Relaxed structures from a DFT study of the reaction MoO2Cl2* → MoO2Cl* + Cl* on Mo(110) precovered with 6.2 O per nm²

They can include metastable forms and reference structures, such as a clean host or a free molecule. Learned potentials proposed many of the starting structures, and made any amorphous part.

A slab (Mo64O7), relaxed in rev-vdW-DF2 with the first 32 atoms held:
71
Lattice="10.9074 0 0 -3.6358 10.2836 0 0 0 22.5" pbc="T T F"
Mo 0 0 6
Mo 2.727 0 6
Mo 5.454 0 6
Mo 8.181 0 6
Mo -0.909 2.571 6
Mo 1.818 2.571 6
Mo 4.545 2.571 6
Mo 7.272 2.571 6
Mo -1.818 5.142 6
Mo 0.909 5.142 6
Mo 3.636 5.142 6
Mo 6.363 5.142 6
Mo -2.727 7.713 6
Mo 0 7.713 6
Mo 2.727 7.713 6
Mo 5.454 7.713 6
Mo 0.909 1.285 8.226
Mo 3.636 1.285 8.226
Mo 6.363 1.285 8.226
Mo 9.089 1.285 8.226
Mo 0 3.856 8.226
Mo 2.727 3.856 8.226
Mo 5.454 3.856 8.226
Mo 8.181 3.856 8.226
Mo -0.909 6.427 8.226
Mo 1.818 6.427 8.226
Mo 4.545 6.427 8.226
Mo 7.272 6.427 8.226
Mo -1.818 8.998 8.226
Mo 0.909 8.998 8.226
Mo 3.636 8.998 8.226
Mo 6.363 8.998 8.226
Mo 8.192 0.011 10.443
Mo 7.266 2.588 10.42
Mo 6.364 5.141 10.418
Mo -0.017 7.71 10.445
Mo 5.468 7.701 10.441
Mo 2.728 0.017 10.486
Mo 5.456 0.015 10.486
Mo -0.909 2.576 10.456
Mo 1.83 2.567 10.465
Mo 4.563 2.576 10.489
Mo 0.895 5.148 10.455
Mo 3.645 5.142 10.494
Mo 9.068 5.146 10.466
Mo 2.739 7.719 10.493
Mo 8.171 7.708 10.481
Mo -3.625 10.277 10.512
Mo 8.992 1.331 12.594
Mo -0.011 3.88 12.604
Mo 2.618 3.909 12.639
Mo 8.164 3.867 12.571
Mo -0.821 6.421 12.609
Mo 0.888 9.013 12.634
Mo 6.38 1.183 12.675
Mo 0.805 1.372 12.715
Mo 5.523 3.774 12.684
Mo 4.639 6.331 12.695
Mo 1.749 6.522 12.678
Mo 7.255 6.454 12.67
Mo 3.718 8.889 12.694
Mo -1.696 8.978 12.7
Mo 6.31 9.036 12.695
Mo 3.522 1.343 12.829
O 10.273 0.416 13.836
O 4.079 4.693 13.799
O 3.21 7.258 13.845
O 7.743 8.018 13.824
O 2.29 9.827 13.835
O 2.148 0.377 13.89
O 5.009 2.165 13.857
